Relaxed surfaces of HfZrO4 (P21/c)

Miller indices refer to the conventional cell with roughly a = 5.9 Å, b = 4.9 Å, c = 5.9 Å, beta = 112.6°. A slab's termination, or an adsorbate's site, needn't be the most stable one. Unless it was free, the lattice is the bulk crystal's, which may come from another functional.

A (11-1) slab (10 Hf, 40 O and 10 Zr atoms), relaxed in r2SCAN with the first 16 atoms held:
60
Lattice="6.4782 0 0 3.2385 6.8625 0 0 0 31.4049" pbc="T T F"
O 3.227 3.425 13.602
O 6.49 3.439 13.611
O 3.252 0.007 14.372
O 9.705 6.856 14.363
Zr 1.62 0.001 15.702
Hf 4.859 0.001 15.702
O 1.608 2.101 15.709
O 4.871 2.092 15.695
Zr 3.239 3.432 15.702
Hf 6.478 3.432 15.702
O 4.871 4.763 15.696
O 8.085 4.772 15.71
O 3.252 0.008 17.042
O 9.705 6.857 17.033
O 3.252 3.439 17.803
O 6.466 3.425 17.794
O 0.013 0.013 7.505
O 6.464 6.83 7.511
Zr 8.1 6.856 8.599
O 1.634 2.137 8.719
O 4.844 2.162 8.686
O 4.84 4.712 8.73
O 8.116 4.687 8.681
Hf 4.854 6.856 8.656
Hf 3.238 3.421 8.999
Zr 6.479 3.429 8.976
O 3.252 6.861 10.175
O 6.464 6.859 10.172
O 3.225 3.418 10.943
O 6.492 3.44 10.938
Zr 3.24 0.001 12.183
Hf 6.477 0 12.19
O 1.604 1.364 12.273
O 4.875 1.358 12.258
Hf 8.095 3.431 12.335
O 4.845 5.505 12.272
O 8.111 5.498 12.259
Zr 4.86 3.433 12.355
O 1.633 1.359 19.133
O 4.845 1.366 19.146
Zr 1.619 3.431 19.05
Hf 4.861 3.434 19.07
O 4.875 5.5 19.132
O 8.082 5.506 19.147
Zr 0 0.001 19.222
Hf 3.241 0.002 19.215
O 3.253 3.446 20.462
O 6.464 3.425 20.467
O 0.014 0.005 21.232
O 3.226 0.003 21.23
Hf 3.241 3.443 22.406
Zr 6.478 3.435 22.429
Hf 1.625 0.008 22.749
O 1.639 2.152 22.675
O 4.841 2.177 22.724
O 4.844 4.727 22.686
O 8.112 4.702 22.719
Zr 4.857 0.008 22.806
O 6.492 0.035 23.894
O 6.465 6.851 23.9
